Relaxed structures from a DFT study of Ta((CH3)3CN)(N(CH3)2)3(NH) adsorbed on N-terminated ε-TaN(10-11)

They can include metastable forms and reference structures, such as a clean host or a free molecule. Learned potentials proposed many of the starting structures, and made any amorphous part.

A slab (C10H28N89Ta85), relaxed in rev-vdW-DF2 with the first 98 atoms held:
212
Lattice="14.9646 0 0 -5.2147 13.088 0 0 0 27.5" pbc="T T F"
N 11.251 1.442 6
N 1.955 3.312 6
N 7.623 5.182 6
N -1.673 7.051 6
N 3.996 8.921 6
N 9.664 10.791 6
N 0.368 12.661 6
Ta 7.607 0.112 6.553
Ta 13.276 1.981 6.553
Ta 3.98 3.851 6.553
Ta 9.648 5.721 6.553
Ta 0.352 7.59 6.553
Ta 6.02 9.46 6.553
Ta -3.276 11.33 6.553
N 3.023 0.073 6.961
Ta 1.599 1.541 6.961
N 8.692 1.943 6.961
Ta 7.267 3.411 6.961
N -0.604 3.812 6.961
Ta -2.029 5.281 6.961
N 5.064 5.682 6.961
Ta 3.64 7.15 6.961
N 10.732 7.552 6.961
Ta 9.308 9.02 6.961
N 1.436 9.422 6.961
Ta 0.012 10.89 6.961
N 7.105 11.291 6.961
Ta 5.68 12.76 6.961
Ta 4.886 1.101 7.369
Ta 10.555 2.971 7.369
Ta 1.259 4.841 7.369
Ta 6.927 6.711 7.369
Ta -2.369 8.58 7.369
Ta 3.3 10.45 7.369
Ta 8.968 12.32 7.369
N -0.182 1.239 7.922
N 5.487 3.109 7.922
N 11.155 4.979 7.922
N 1.859 6.848 7.922
N 7.527 8.718 7.922
N -1.769 10.588 7.922
N 3.9 12.457 7.922
N 6.716 0.673 8.447
N 12.385 2.542 8.447
N 3.089 4.412 8.447
N 8.757 6.282 8.447
N -0.539 8.151 8.447
N 5.129 10.021 8.447
N -4.167 11.891 8.447
Ta 8.741 1.212 9
Ta -0.555 3.081 9
Ta 5.113 4.951 9
Ta 10.782 6.821 9
Ta 1.486 8.69 9
Ta 7.154 10.56 9
Ta -2.142 12.43 9
Ta 12.029 0.772 9.408
N 4.157 1.173 9.408
Ta 2.733 2.641 9.408
N 9.826 3.043 9.408
Ta 8.401 4.511 9.408
N 0.529 4.912 9.408
Ta -0.895 6.381 9.408
N 6.198 6.782 9.408
Ta 4.773 8.251 9.408
N -3.098 8.652 9.408
Ta 10.442 10.12 9.408
N 2.57 10.521 9.408
Ta 1.146 11.99 9.408
N 8.239 12.391 9.408
Ta 0.352 0.332 9.816
Ta 6.02 2.201 9.816
Ta 11.689 4.071 9.816
Ta 2.393 5.941 9.816
Ta 8.061 7.811 9.816
Ta -1.235 9.68 9.816
Ta 4.433 11.55 9.816
N 10.248 0.469 10.369
N 0.952 2.339 10.369
N 6.62 4.209 10.369
N 12.289 6.078 10.369
N 2.993 7.948 10.369
N 8.661 9.818 10.369
N -0.635 11.688 10.369
N 7.85 1.772 10.894
N -1.446 3.642 10.894
N 4.223 5.512 10.894
N 9.891 7.382 10.894
N 0.595 9.251 10.894
N 6.263 11.121 10.894
N -3.033 12.991 10.894
Ta 4.206 0.442 11.447
Ta 9.875 2.312 11.447
Ta 0.579 4.181 11.447
Ta 6.247 6.051 11.447
Ta -3.049 7.921 11.447
Ta 2.619 9.79 11.447
Ta 8.288 11.66 11.447
Ta 13.178 1.863 11.846
N 5.292 2.264 11.843
Ta 5.916 9.346 11.845
Ta 2.303 13.084 11.842
N 14.596 0.396 11.853
Ta 3.877 3.734 11.854
N 10.968 4.13 11.855
Ta 9.556 5.604 11.851
N 1.669 6.004 11.858
Ta 0.253 7.478 11.854
N 7.336 7.88 11.86
N -1.977 9.752 11.87
Ta -3.389 11.218 11.864
N 3.71 11.609 11.856
Ta 1.486 1.43 12.273
Ta 7.157 3.304 12.259
Ta 12.829 5.171 12.265
Ta 3.524 7.038 12.265
Ta 9.198 8.922 12.278
Ta -0.099 10.78 12.262
Ta 5.566 12.647 12.261
N 11.392 1.575 12.788
N 2.092 3.444 12.799
N 7.761 5.316 12.791
N -1.534 7.196 12.809
N 4.13 9.051 12.794
N 9.79 10.915 12.815
N 0.524 12.799 12.78
N 8.974 2.835 13.33
N -0.321 4.694 13.323
N 5.343 6.57 13.333
N 1.719 10.319 13.337
N 7.379 12.186 13.321
N 3.31 0.932 13.378
N 11.007 8.438 13.424
Ta 5.401 1.613 13.899
Ta 11.053 3.468 13.937
Ta 1.756 5.338 13.932
Ta 7.4 7.221 13.928
Ta 3.776 10.951 13.93
Ta 9.454 12.812 13.918
Ta -1.868 9.087 13.971
Ta 10.586 6.585 14.242
Ta 6.929 10.397 14.242
Ta 8.576 1.038 14.26
N 0.757 1.56 14.315
Ta -0.737 2.903 14.27
N 6.438 3.433 14.315
Ta 4.935 4.773 14.267
N 12.118 5.276 14.321
N 2.803 7.157 14.32
Ta 1.31 8.514 14.269
N 8.411 9.037 14.285
N -0.79 10.903 14.282
Ta -2.292 12.255 14.347
N 4.848 12.765 14.324
Ta 11.946 0.741 14.588
Ta 2.68 2.608 14.607
Ta 8.328 4.474 14.583
Ta -0.93 6.323 14.594
Ta 4.688 8.215 14.594
Ta 1.06 11.97 14.602
Ta 10.246 10.022 14.742
N 6.82 0.73 15.134
N 8.834 6.302 15.143
N 12.477 2.558 15.163
N 3.191 4.437 15.162
N -0.412 8.14 15.179
N 5.193 10.043 15.16
N -4.168 11.951 15.219
N -2.902 9.619 15.759
H 3.801 1.496 16.403
H -2.737 8.823 16.387
N -1.878 12.5 16.593
H 2.015 1.067 16.653
H 0.247 12.794 16.677
H 14.746 0.468 16.824
H -0.353 11.058 16.836
C 3.055 0.814 16.928
H 7.513 9.943 16.91
N 9.644 9.909 16.894
H 8.298 11.554 16.9
H 8.768 7.975 17.09
C -0.548 12.116 17.079
H 10.541 7.988 17.188
C 8.374 10.533 17.29
Ta -3.507 11.15 17.312
C 9.635 8.546 17.463
C -0.134 0.5 17.92
H -0.981 8.297 17.86
H 3.158 1.024 18.009
H 0.234 1.505 18.211
H -0.475 12.215 18.177
H 13.81 0.406 18.342
H -2.505 7.505 18.37
H 8.283 10.564 18.393
N -4.471 12.541 18.423
H 9.587 8.596 18.565
N -2.702 10.222 18.63
C -1.61 8.04 18.727
H -0.022 10.181 19.257
H -1.043 7.35 19.372
C -2.011 9.309 19.505
C -4.418 12.628 19.88
C -0.741 9.977 20.064
H 1.15 0.54 20.201
H 11.105 8.462 20.301
H -3.744 11.865 20.282
H 9.539 12.489 20.321
H -0.993 10.926 20.559
C -2.936 8.924 20.676
H -0.25 9.32 20.799
H -2.435 8.208 21.346
H -3.208 9.813 21.263

A slab (C10H28N89Ta85), relaxed in rev-vdW-DF2 with the first 98 atoms held:
212
Lattice="14.9646 0 0 -5.2147 13.088 0 0 0 27.5" pbc="T T F"
N 11.251 1.442 6
N 1.955 3.312 6
N 7.623 5.182 6
N -1.673 7.051 6
N 3.996 8.921 6
N 9.664 10.791 6
N 0.368 12.661 6
Ta 7.607 0.112 6.553
Ta 13.276 1.981 6.553
Ta 3.98 3.851 6.553
Ta 9.648 5.721 6.553
Ta 0.352 7.59 6.553
Ta 6.02 9.46 6.553
Ta -3.276 11.33 6.553
N 3.023 0.073 6.961
Ta 1.599 1.541 6.961
N 8.692 1.943 6.961
Ta 7.267 3.411 6.961
N -0.604 3.812 6.961
Ta -2.029 5.281 6.961
N 5.064 5.682 6.961
Ta 3.64 7.15 6.961
N 10.732 7.552 6.961
Ta 9.308 9.02 6.961
N 1.436 9.422 6.961
Ta 0.012 10.89 6.961
N 7.105 11.291 6.961
Ta 5.68 12.76 6.961
Ta 4.886 1.101 7.369
Ta 10.555 2.971 7.369
Ta 1.259 4.841 7.369
Ta 6.927 6.711 7.369
Ta -2.369 8.58 7.369
Ta 3.3 10.45 7.369
Ta 8.968 12.32 7.369
N -0.182 1.239 7.922
N 5.487 3.109 7.922
N 11.155 4.979 7.922
N 1.859 6.848 7.922
N 7.527 8.718 7.922
N -1.769 10.588 7.922
N 3.9 12.457 7.922
N 6.716 0.673 8.447
N 12.385 2.542 8.447
N 3.089 4.412 8.447
N 8.757 6.282 8.447
N -0.539 8.151 8.447
N 5.129 10.021 8.447
N -4.167 11.891 8.447
Ta 8.741 1.212 9
Ta -0.555 3.081 9
Ta 5.113 4.951 9
Ta 10.782 6.821 9
Ta 1.486 8.69 9
Ta 7.154 10.56 9
Ta -2.142 12.43 9
Ta 12.029 0.772 9.408
N 4.157 1.173 9.408
Ta 2.733 2.641 9.408
N 9.826 3.043 9.408
Ta 8.401 4.511 9.408
N 0.529 4.912 9.408
Ta -0.895 6.381 9.408
N 6.198 6.782 9.408
Ta 4.773 8.251 9.408
N -3.098 8.652 9.408
Ta 10.442 10.12 9.408
N 2.57 10.521 9.408
Ta 1.146 11.99 9.408
N 8.239 12.391 9.408
Ta 0.352 0.332 9.816
Ta 6.02 2.201 9.816
Ta 11.689 4.071 9.816
Ta 2.393 5.941 9.816
Ta 8.061 7.811 9.816
Ta -1.235 9.68 9.816
Ta 4.433 11.55 9.816
N 10.248 0.469 10.369
N 0.952 2.339 10.369
N 6.62 4.209 10.369
N 12.289 6.078 10.369
N 2.993 7.948 10.369
N 8.661 9.818 10.369
N -0.635 11.688 10.369
N 7.85 1.772 10.894
N -1.446 3.642 10.894
N 4.223 5.512 10.894
N 9.891 7.382 10.894
N 0.595 9.251 10.894
N 6.263 11.121 10.894
N -3.033 12.991 10.894
Ta 4.206 0.442 11.447
Ta 9.875 2.312 11.447
Ta 0.579 4.181 11.447
Ta 6.247 6.051 11.447
Ta -3.049 7.921 11.447
Ta 2.619 9.79 11.447
Ta 8.288 11.66 11.447
Ta 3.875 3.737 11.845
Ta 0.263 7.475 11.842
Ta 5.922 9.342 11.846
N -1.963 9.743 11.843
N 14.592 0.395 11.858
Ta 13.177 1.868 11.855
N 5.295 2.271 11.86
N 10.947 4.142 11.87
Ta 9.535 5.609 11.864
N 1.669 6 11.856
N 7.34 7.875 11.857
Ta -3.38 11.213 11.854
N 3.712 11.61 11.854
Ta 2.3 13.083 11.851
Ta 1.483 1.429 12.265
Ta 7.157 3.313 12.275
Ta 12.824 5.17 12.263
Ta 3.525 7.038 12.262
Ta 9.194 8.91 12.274
Ta -0.098 10.783 12.26
Ta 5.573 12.651 12.265
N 11.39 1.587 12.809
N 2.09 3.442 12.794
N 7.749 5.307 12.815
N -1.517 7.189 12.78
N 4.136 9.053 12.788
N 9.799 10.924 12.798
N 0.505 12.795 12.792
N 3.302 0.961 13.333
N -0.322 4.708 13.335
N 5.337 6.577 13.322
N 1.719 10.315 13.331
N 7.388 12.173 13.322
N 8.967 2.826 13.418
N 11.022 8.414 13.378
Ta 5.359 1.611 13.928
Ta 1.737 5.343 13.929
Ta 7.41 7.205 13.925
Ta -1.853 9.092 13.899
Ta 3.798 10.948 13.936
Ta 9.466 12.815 13.931
Ta 11.057 3.476 13.976
Ta 8.545 0.976 14.241
Ta 4.892 4.788 14.243
N 0.762 1.548 14.32
Ta -0.731 2.905 14.271
N 6.372 3.424 14.28
N 12.136 5.296 14.292
Ta 10.638 6.648 14.343
N 2.806 7.157 14.324
Ta 1.321 8.518 14.261
N 8.461 9.036 14.313
Ta 6.971 10.382 14.269
N -0.816 10.912 14.316
Ta -2.32 12.252 14.267
N 4.863 12.755 14.321
Ta 11.994 0.712 14.594
Ta 2.648 2.607 14.594
Ta -0.974 6.362 14.598
Ta 4.69 8.222 14.59
Ta 10.393 10.084 14.611
Ta 1.072 11.954 14.584
Ta 8.213 4.4 14.734
N 6.795 0.695 15.147
N -0.436 8.206 15.137
N 12.512 2.528 15.184
N 3.152 4.434 15.159
N 8.757 6.334 15.217
N 5.219 10.041 15.159
N -4.063 11.917 15.161
N 10.017 4.007 15.754
H -3.531 9.084 16.32
H 10.097 3.184 16.36
N 10.988 7.004 16.579
H 9.631 8.626 16.647
H 5.486 4.129 16.787
H 12.573 5.62 16.828
H -1.878 7.372 16.789
N 7.613 4.275 16.887
H 6.145 5.808 16.881
C 10.688 8.407 16.879
C 12.308 6.652 17.123
H 6.925 2.28 17.198
C 6.274 4.776 17.229
H 8.687 2.462 17.324
Ta 9.307 5.687 17.273
H 7.535 9.284 17.441
C 7.729 2.952 17.543
H 11.691 3.592 17.466
H 6.204 8.113 17.453
H 10.842 8.65 17.944
C 6.856 8.722 18.101
H -2.655 6.676 18.228
H 6.123 4.752 18.323
N 8.414 6.861 18.314
C 11.386 3.692 18.514
H 7.654 3.068 18.64
H 6.229 9.446 18.645
N 10.34 4.694 18.702
H 11.057 2.699 18.883
H 12.286 3.961 19.102
C 7.643 7.82 19.067
H 9.258 9.284 19.282
H 5.902 6.547 19.437
C 8.588 8.691 19.92
C 6.656 7.103 20.009
C 10.142 4.889 20.138
H 9.355 5.626 20.32
H 8.009 9.389 20.544
H 9.858 3.935 20.625
H 11.078 5.231 20.623
H 6.131 7.836 20.641
H 9.203 8.062 20.581
H 7.185 6.397 20.665

A slab (C10H28N89Ta85), relaxed in rev-vdW-DF2 with the first 98 atoms held:
212
Lattice="14.9646 0 0 -5.2147 13.088 0 0 0 27.5" pbc="T T F"
N 11.251 1.442 6
N 1.955 3.312 6
N 7.623 5.182 6
N -1.673 7.051 6
N 3.996 8.921 6
N 9.664 10.791 6
N 0.368 12.661 6
Ta 7.607 0.112 6.553
Ta 13.276 1.981 6.553
Ta 3.98 3.851 6.553
Ta 9.648 5.721 6.553
Ta 0.352 7.59 6.553
Ta 6.02 9.46 6.553
Ta -3.276 11.33 6.553
N 3.023 0.073 6.961
Ta 1.599 1.541 6.961
N 8.692 1.943 6.961
Ta 7.267 3.411 6.961
N -0.604 3.812 6.961
Ta -2.029 5.281 6.961
N 5.064 5.682 6.961
Ta 3.64 7.15 6.961
N 10.732 7.552 6.961
Ta 9.308 9.02 6.961
N 1.436 9.422 6.961
Ta 0.012 10.89 6.961
N 7.105 11.291 6.961
Ta 5.68 12.76 6.961
Ta 4.886 1.101 7.369
Ta 10.555 2.971 7.369
Ta 1.259 4.841 7.369
Ta 6.927 6.711 7.369
Ta -2.369 8.58 7.369
Ta 3.3 10.45 7.369
Ta 8.968 12.32 7.369
N -0.182 1.239 7.922
N 5.487 3.109 7.922
N 11.155 4.979 7.922
N 1.859 6.848 7.922
N 7.527 8.718 7.922
N -1.769 10.588 7.922
N 3.9 12.457 7.922
N 6.716 0.673 8.447
N 12.385 2.542 8.447
N 3.089 4.412 8.447
N 8.757 6.282 8.447
N -0.539 8.151 8.447
N 5.129 10.021 8.447
N -4.167 11.891 8.447
Ta 8.741 1.212 9
Ta -0.555 3.081 9
Ta 5.113 4.951 9
Ta 10.782 6.821 9
Ta 1.486 8.69 9
Ta 7.154 10.56 9
Ta -2.142 12.43 9
Ta 12.029 0.772 9.408
N 4.157 1.173 9.408
Ta 2.733 2.641 9.408
N 9.826 3.043 9.408
Ta 8.401 4.511 9.408
N 0.529 4.912 9.408
Ta -0.895 6.381 9.408
N 6.198 6.782 9.408
Ta 4.773 8.251 9.408
N -3.098 8.652 9.408
Ta 10.442 10.12 9.408
N 2.57 10.521 9.408
Ta 1.146 11.99 9.408
N 8.239 12.391 9.408
Ta 0.352 0.332 9.816
Ta 6.02 2.201 9.816
Ta 11.689 4.071 9.816
Ta 2.393 5.941 9.816
Ta 8.061 7.811 9.816
Ta -1.235 9.68 9.816
Ta 4.433 11.55 9.816
N 10.248 0.469 10.369
N 0.952 2.339 10.369
N 6.62 4.209 10.369
N 12.289 6.078 10.369
N 2.993 7.948 10.369
N 8.661 9.818 10.369
N -0.635 11.688 10.369
N 7.85 1.772 10.894
N -1.446 3.642 10.894
N 4.223 5.512 10.894
N 9.891 7.382 10.894
N 0.595 9.251 10.894
N 6.263 11.121 10.894
N -3.033 12.991 10.894
Ta 4.206 0.442 11.447
Ta 9.875 2.312 11.447
Ta 0.579 4.181 11.447
Ta 6.247 6.051 11.447
Ta -3.049 7.921 11.447
Ta 2.619 9.79 11.447
Ta 8.288 11.66 11.447
Ta 3.89 3.735 11.842
Ta 9.549 5.602 11.846
N 1.665 6.004 11.843
Ta 2.288 13.086 11.845
N 14.575 0.403 11.87
Ta 13.163 1.869 11.864
N 5.297 2.26 11.856
N 10.968 4.135 11.857
Ta 0.248 7.473 11.855
N 7.34 7.87 11.854
Ta 5.927 9.344 11.851
N -1.959 9.744 11.858
Ta -3.374 11.217 11.855
N 3.708 11.619 11.86
Ta 1.487 1.431 12.263
Ta 7.153 3.299 12.262
Ta 12.822 5.171 12.274
Ta 3.529 7.043 12.26
Ta 9.201 8.911 12.265
Ta -0.104 10.777 12.265
Ta 5.57 12.661 12.275
N 11.377 1.567 12.814
N 2.111 3.45 12.78
N 7.764 5.314 12.788
N -1.538 7.185 12.798
N 4.133 9.055 12.792
N 9.803 10.935 12.809
N 0.503 12.79 12.794
N 3.306 0.969 13.335
N 8.965 2.838 13.322
N 5.347 6.575 13.331
N 11.016 8.434 13.321
N 1.715 10.309 13.333
N -0.315 4.675 13.378
N 7.38 12.175 13.418
Ta 5.365 1.603 13.929
Ta 11.037 3.466 13.925
Ta 1.775 5.353 13.899
Ta 7.426 7.208 13.936
Ta -1.871 9.076 13.931
Ta 3.772 10.959 13.928
Ta 9.47 12.825 13.976
Ta 8.52 1.048 14.242
Ta 6.958 10.325 14.242
N 0.799 1.557 14.292
Ta -0.699 2.909 14.343
N 6.434 3.417 14.325
Ta 4.949 4.779 14.261
N 12.089 5.296 14.313
Ta 10.598 6.643 14.268
N 2.811 7.172 14.316
Ta 1.308 8.513 14.267
N 8.49 9.015 14.321
N -0.825 10.896 14.32
Ta -2.318 12.254 14.271
N 4.785 12.772 14.279
Ta 2.654 2.623 14.598
Ta 8.318 4.482 14.59
Ta -0.945 6.345 14.611
Ta 4.7 8.215 14.584
Ta 10.407 10.061 14.594
Ta 1.061 11.955 14.594
Ta 11.84 0.66 14.734
N 3.191 4.466 15.137
N 5.208 10.044 15.147
N 6.78 0.695 15.159
N 12.383 2.594 15.216
N 8.847 6.301 15.158
N -0.436 8.178 15.161
N -4.039 11.877 15.185
N 13.645 0.27 15.754
H 0.1 5.343 16.322
H 8.511 12.534 16.361
N -0.35 3.263 16.58
H -1.701 4.89 16.653
H 9.116 0.369 16.791
H 1.225 1.869 16.832
H 1.752 3.617 16.781
N 11.241 0.532 16.888
H 9.762 2.054 16.87
C -0.645 4.667 16.882
C 0.969 2.905 17.121
C 9.899 1.026 17.227
H 5.348 11.621 17.2
Ta 12.93 1.95 17.273
H 7.109 11.813 17.331
H 11.011 5.449 17.355
H 9.715 4.246 17.496
C 6.148 12.298 17.546
H -4.874 12.931 17.479
H -0.488 4.908 17.947
C 10.381 4.907 18.077
H 0.975 2.937 18.226
H 9.748 1.01 18.321
N 12.03 3.127 18.305
C -5.176 13.045 18.527
H 9.76 5.642 18.613
H 6.07 12.416 18.642
N 13.963 0.966 18.707
H 9.456 12.058 18.908
C 11.244 4.082 19.047
H 0.943 0.228 19.108
H -2.19 5.647 19.133
H 9.604 2.721 19.543
C 12.177 5.035 19.823
C 13.772 1.179 20.142
C 10.33 3.362 20.059
H 12.995 1.927 20.319
H 12.863 4.465 20.467
H 11.59 5.718 20.456
H 13.48 0.233 20.641
H -0.251 1.516 20.619
H 10.921 2.736 20.743
H 9.772 4.097 20.659

A slab (C10H28N89Ta85), relaxed in rev-vdW-DF2 with the first 98 atoms held:
212
Lattice="14.9646 0 0 -5.2147 13.088 0 0 0 27.5" pbc="T T F"
N 11.251 1.442 6
N 1.955 3.312 6
N 7.623 5.182 6
N -1.673 7.051 6
N 3.996 8.921 6
N 9.664 10.791 6
N 0.368 12.661 6
Ta 7.607 0.112 6.553
Ta 13.276 1.981 6.553
Ta 3.98 3.851 6.553
Ta 9.648 5.721 6.553
Ta 0.352 7.59 6.553
Ta 6.02 9.46 6.553
Ta -3.276 11.33 6.553
N 3.023 0.073 6.961
Ta 1.599 1.541 6.961
N 8.692 1.943 6.961
Ta 7.267 3.411 6.961
N -0.604 3.812 6.961
Ta -2.029 5.281 6.961
N 5.064 5.682 6.961
Ta 3.64 7.15 6.961
N 10.732 7.552 6.961
Ta 9.308 9.02 6.961
N 1.436 9.422 6.961
Ta 0.012 10.89 6.961
N 7.105 11.291 6.961
Ta 5.68 12.76 6.961
Ta 4.886 1.101 7.369
Ta 10.555 2.971 7.369
Ta 1.259 4.841 7.369
Ta 6.927 6.711 7.369
Ta -2.369 8.58 7.369
Ta 3.3 10.45 7.369
Ta 8.968 12.32 7.369
N -0.182 1.239 7.922
N 5.487 3.109 7.922
N 11.155 4.979 7.922
N 1.859 6.848 7.922
N 7.527 8.718 7.922
N -1.769 10.588 7.922
N 3.9 12.457 7.922
N 6.716 0.673 8.447
N 12.385 2.542 8.447
N 3.089 4.412 8.447
N 8.757 6.282 8.447
N -0.539 8.151 8.447
N 5.129 10.021 8.447
N -4.167 11.891 8.447
Ta 8.741 1.212 9
Ta -0.555 3.081 9
Ta 5.113 4.951 9
Ta 10.782 6.821 9
Ta 1.486 8.69 9
Ta 7.154 10.56 9
Ta -2.142 12.43 9
Ta 12.029 0.772 9.408
N 4.157 1.173 9.408
Ta 2.733 2.641 9.408
N 9.826 3.043 9.408
Ta 8.401 4.511 9.408
N 0.529 4.912 9.408
Ta -0.895 6.381 9.408
N 6.198 6.782 9.408
Ta 4.773 8.251 9.408
N -3.098 8.652 9.408
Ta 10.442 10.12 9.408
N 2.57 10.521 9.408
Ta 1.146 11.99 9.408
N 8.239 12.391 9.408
Ta 0.352 0.332 9.816
Ta 6.02 2.201 9.816
Ta 11.689 4.071 9.816
Ta 2.393 5.941 9.816
Ta 8.061 7.811 9.816
Ta -1.235 9.68 9.816
Ta 4.433 11.55 9.816
N 10.248 0.469 10.369
N 0.952 2.339 10.369
N 6.62 4.209 10.369
N 12.289 6.078 10.369
N 2.993 7.948 10.369
N 8.661 9.818 10.369
N -0.635 11.688 10.369
N 7.85 1.772 10.894
N -1.446 3.642 10.894
N 4.223 5.512 10.894
N 9.891 7.382 10.894
N 0.595 9.251 10.894
N 6.263 11.121 10.894
N -3.033 12.991 10.894
Ta 4.206 0.442 11.447
Ta 9.875 2.312 11.447
Ta 0.579 4.181 11.447
Ta 6.247 6.051 11.447
Ta -3.049 7.921 11.447
Ta 2.619 9.79 11.447
Ta 8.288 11.66 11.447
Ta 13.171 1.867 11.844
Ta 9.56 5.605 11.843
Ta 0.25 7.473 11.846
N 7.333 7.873 11.844
Ta 7.509 -0.001 11.856
N 14.59 0.4 11.859
N 5.279 2.273 11.871
Ta 3.867 3.739 11.863
N 10.966 4.13 11.857
N 1.67 6.006 11.853
Ta 5.916 9.343 11.855
N -1.956 9.74 11.854
Ta -3.369 11.213 11.851
N 3.709 11.614 11.858
Ta 1.488 1.442 12.272
Ta 7.158 3.302 12.262
Ta 12.822 5.171 12.265
Ta 3.527 7.041 12.274
Ta 9.198 8.912 12.26
Ta -0.095 10.783 12.264
Ta 5.564 12.647 12.265
N 11.386 1.572 12.794
N 2.078 3.434 12.81
N 7.78 5.321 12.78
N -1.533 7.185 12.793
N 4.13 9.054 12.798
N 9.801 10.924 12.792
N 0.507 12.807 12.809
N 8.976 2.838 13.335
N -0.333 4.708 13.325
N 11.016 8.444 13.332
N 1.72 10.308 13.32
N 7.383 12.178 13.332
N 3.3 0.957 13.419
N 5.353 6.541 13.381
Ta 11.036 3.475 13.929
Ta 1.731 5.341 13.915
Ta 7.442 7.222 13.9
Ta -1.868 9.08 13.936
Ta 3.798 10.947 13.932
Ta 9.44 12.825 13.927
Ta 5.388 1.615 13.98
Ta -0.775 2.913 14.236
Ta -2.338 12.195 14.243
Ta 8.565 1.037 14.272
N 0.702 1.546 14.271
N 6.472 3.434 14.29
Ta 4.965 4.774 14.347
N 12.102 5.29 14.328
Ta 10.617 6.648 14.265
N 2.791 7.167 14.31
Ta 1.305 8.517 14.264
N 8.48 9.041 14.316
Ta 6.976 10.382 14.267
N -0.806 10.887 14.32
N 4.843 12.767 14.32
Ta 11.944 0.735 14.593
Ta 8.326 4.494 14.596
Ta -0.97 6.356 14.601
Ta 4.724 8.214 14.612
Ta 10.369 10.083 14.585
Ta 1.109 11.936 14.594
Ta 2.544 2.52 14.728
N 8.858 6.334 15.142
N -4.088 11.912 15.149
N 6.841 0.664 15.187
N 12.453 2.563 15.158
N 3.067 4.46 15.19
N -0.443 8.181 15.156
N 5.232 10.047 15.161
N 4.359 2.192 15.753
H 5.773 7.236 16.346
H 4.48 1.396 16.387
N 5.259 5.17 16.592
H 3.952 6.828 16.61
H 0.292 3.65 16.712
H 7.365 5.478 16.802
H -0.136 1.906 16.874
N 1.948 2.341 16.88
H 6.801 3.748 16.877
H 0.281 5.928 16.879
C 4.993 6.581 16.88
H 1.454 0.299 17.233
C 0.56 2.704 17.2
Ta 3.513 3.906 17.248
C 6.565 4.79 17.151
H 2.12 7.713 17.336
H 3.188 0.654 17.398
C 2.182 1.054 17.576
H 5.902 1.847 17.66
C 0.138 5.954 17.984
H 5.107 6.826 17.951
N 2.461 5.098 18.111
H -0.48 6.828 18.238
H 0.43 2.834 18.291
H 6.561 4.844 18.255
H -0.391 5.045 18.295
C 2.056 7.494 18.414
H 2.067 1.192 18.666
C 5.553 2.002 18.689
C 1.531 6.065 18.651
N 4.491 2.998 18.774
H 3.05 7.625 18.865
H 1.372 8.232 18.86
H 5.215 1.027 19.097
H 6.426 2.312 19.295
C 4.195 3.246 20.184
C 1.363 5.838 20.165
H 3.394 3.982 20.285
H 1.022 4.811 20.364
H 0.624 6.537 20.584
H 3.885 2.309 20.689
H 5.094 3.614 20.717
H 2.32 5.996 20.685
